Relaxed crystal structures

Zn4TeSe3 (R3m), relaxed in r2SCAN+rVV10:
{"group": "R3m", "cell": {"a": 4.07, "c": 39.843}, "sites": [["Zn", "3a", 0, 0, 0], ["Zn", "3a", 0, 0, 0.2418], ["Zn", "3a", 0, 0, 0.4943], ["Zn", "3a", 0, 0, 0.7469], ["Te", "3a", 0, 0, 0.3077], ["Se", "3a", 0, 0, 0.061], ["Se", "3a", 0, 0, 0.5557], ["Se", "3a", 0, 0, 0.8083]]}

Zn4TeSe3 (I-42m), relaxed in r2SCAN+rVV10:
{"group": "I-42m", "cell": {"a": 5.754, "c": 11.49}, "sites": [["Zn", "8i", 0.2617, 0.2617, 0.1296], ["Te", "2a", 0, 0, 0], ["Se", "2b", 0, 0, 0.5], ["Se", "4d", 0, 0.5, 0.25]]}
